Orthorhombic Mo3MnIr4 from first principles

This crystal was derived from V3MnIr4 (Cmmm; itself a constructed crystal) by replacing V by Mo.

We optimised the atoms and lattice with plane-wave r2SCAN in VASP, keeping the symmetry. We then ran optPBE-vdW (VASP) on the result. For comparison we relaxed it with PBEsol (VASP) and the machine-learned potential PET-OMat-S.

Computing times, on virtual CPUs of a shared AMD EPYC server
Method | k-points | One run
r2SCAN (VASP) | 7×7×9 | not given
PBEsol (VASP) | 7×7×9 | not given
optPBE-vdW (VASP) | 7×7×9 | not given
PET-OMat-S | n/a | under 1 s on 1 CPU
PBEsol+DMFT (w2dynamics) | 10×6×6 | 26 min on 8 CPUs
One run is the wall time to compute the 8-atom cell from scratch, at fixed geometry with those k-points, plus any analysis of its bands, orbitals and charges, which differs between methods. DMFT's k-points and times are for primitive cells, which can have fewer atoms, and one run covers its bands and all the iterations of its loop.

r2SCAN tends to overstate a metal's moments. The formation energy's elemental references include antiferromagnetic fcc Mn. optPBE-vdW is a nonlocal van der Waals functional whose exchange was fitted to molecular dimers. The density of states is a broadened average over interpolated bands, and can be 20% or more from the value at the Fermi level itself. The spins were started parallel, and another order may lie lower.

Orthorhombic, Cmmm (No. 65), with a = 7.672 Å, b = 7.782 Å, c = 3.907 Å
Mo 2a (0, 0, 0), 4j (0, 0.247, 1/2)
Mn 2b (0, 1/2, 0)
Ir 4e (1/4, 1/4, 0), 4h (0.253, 0, 1/2)

At 0 K, PET-OMat-S finds no imaginary vibration in a supercell of 64 atoms.

Property | Method and value
Formation energy (eV/atom) | PBEsol gives −0.269, PET-OMat-S gives −0.274
Spin moment per atom (μB) | PBEsol gives 0.16, optPBE-vdW gives 0.19
Volume per atom (Å³) | PBEsol gives 14.12, PET-OMat-S gives 14.53
Bulk modulus (GPa) | PET-OMat-S gives 239
Density of states at E_F (states/eV per atom) | PBEsol gives 0.66, optPBE-vdW gives 0.71

Dynamical mean-field theory (PBEsol+DMFT in w2dynamics; U = 6 eV and J = 0.76 eV on Mn d; U = 3.2 eV and J = 0.53 eV on Mo d) describes the paramagnet at 600 K. Such results depend on U and J. The paramagnet is a bad metal, in which d electrons of Mn scatter too strongly to form quasiparticles, so it has no mass enhancement. It has unscreened d moments of up to 2.1 μB.